Relaxed point defects in InTe (P63/mmc)

Each is one defect in a periodic cell, named by the atoms that it adds and removes. Nearby atoms may have rearranged, and its site needn't be the most stable one. Unless it was free, the lattice is the bulk crystal's, which may come from another functional.

One Te vacancy (In28Te27, charge -4), relaxed in r2SCAN+rVV10:
55
Lattice="8.638 7.4807 0 -2.1595 11.221 0 0 0 17.637" pbc="T T T"
Te 2.155 6.104 1.734
Te 6.549 6.316 1.72
Te -0.039 10.012 1.741
Te 4.333 10.035 1.708
Te 6.451 13.668 1.696
Te 2.162 13.784 1.764
In 0.027 0.712 2.815
In 1.594 3.316 2.82
In 7.039 10.859 2.785
In -0.022 7.466 2.967
In 4.291 7.511 2.982
In 2.157 11.257 3.031
In 4.369 15.019 3.05
In 8.582 7.543 5.647
In 2.049 3.604 5.68
In 6.473 11.203 5.656
In -0.044 7.476 5.765
In 4.274 7.522 5.789
In 2.158 11.232 5.834
In 4.318 14.988 5.844
Te 2.125 6.203 7.106
Te -0.039 9.99 7.15
Te 6.434 6.279 7.189
Te 4.287 9.982 7.247
Te 2.166 13.731 7.222
Te 6.473 13.744 7.222
Te -0.063 2.486 7.313
Te 4.32 5.017 10.427
Te 2.118 8.745 10.384
Te 6.501 8.751 10.426
Te 0.02 12.484 10.434
Te 4.31 12.506 10.437
Te 0.035 5.016 10.463
Te 6.491 16.221 10.503
In 0.014 0.052 11.835
In 2.192 3.761 11.838
In 4.313 7.551 11.814
In 2.17 11.224 11.809
In 6.491 11.258 11.818
In 0.036 7.502 11.869
In 4.304 15.007 11.858
In 2.197 3.713 14.639
In 4.332 7.418 14.635
In -2.15 11.217 14.627
In 2.206 11.155 14.611
In 6.512 11.175 14.619
In 0.039 7.468 14.664
In 4.336 14.934 14.657
Te 0.021 4.947 16.04
Te 0.026 12.427 16.013
Te 4.335 12.425 16.024
Te 6.498 16.206 16.028
Te 4.335 4.941 16.086
Te 2.184 8.7 16.073
Te 6.501 8.7 16.059

One interstitial Te atom (In28Te29, charge +4), relaxed in r2SCAN+rVV10:
57
Lattice="8.638 7.4807 0 -2.1595 11.221 0 0 0 17.637" pbc="T T T"
Te 8.6 7.57 0.037
Te 4.275 10.007 1.625
Te 6.527 13.703 1.611
Te 2.216 13.777 1.601
Te 2.185 6.254 1.656
Te -0.041 10.026 1.864
Te 0.042 2.423 1.995
Te 6.581 6.332 1.983
In 2.351 3.828 3.124
In 0.001 7.379 3.099
In 4.207 7.612 3.124
In 6.345 11.263 3.08
In 2.215 11.366 3.086
In 4.397 14.851 3.08
In -2.075 11.197 3.582
In 2.193 3.759 5.919
In 0.014 7.542 5.889
In 4.346 7.523 5.914
In 6.502 11.249 5.872
In 2.143 11.262 5.882
In 4.345 14.996 5.877
In -2.117 11.236 6.315
Te 2.172 6.273 7.222
Te 4.328 10.037 7.215
Te 2.208 13.741 7.242
Te 6.509 13.743 7.212
Te 0.016 2.627 7.334
Te 6.416 6.205 7.342
Te 0.133 9.947 7.387
Te 6.367 8.828 10.338
Te 0.067 12.575 10.343
Te 6.465 16.146 10.344
Te 4.276 5.045 10.438
Te -0.033 5.053 10.472
Te 2.155 8.751 10.498
Te 4.302 12.51 10.472
In 8.622 7.525 11.394
In 2.132 3.792 11.792
In -0.027 7.537 11.83
In 4.339 7.514 11.813
In 2.131 11.269 11.79
In 6.468 11.253 11.799
In 4.286 15.03 11.774
In 8.628 7.516 14.128
In 2.08 3.922 14.586
In 4.243 7.414 14.609
In 0.117 7.54 14.624
In 2.273 11.193 14.581
In 6.489 11.442 14.587
In 4.147 14.982 14.567
Te -0.096 12.469 15.743
Te 6.542 8.759 15.758
Te 6.431 16.349 15.778
Te 4.305 12.545 16.036
Te 4.255 5.002 16.081
Te -0.028 5.086 16.077
Te 2.203 8.789 16.069
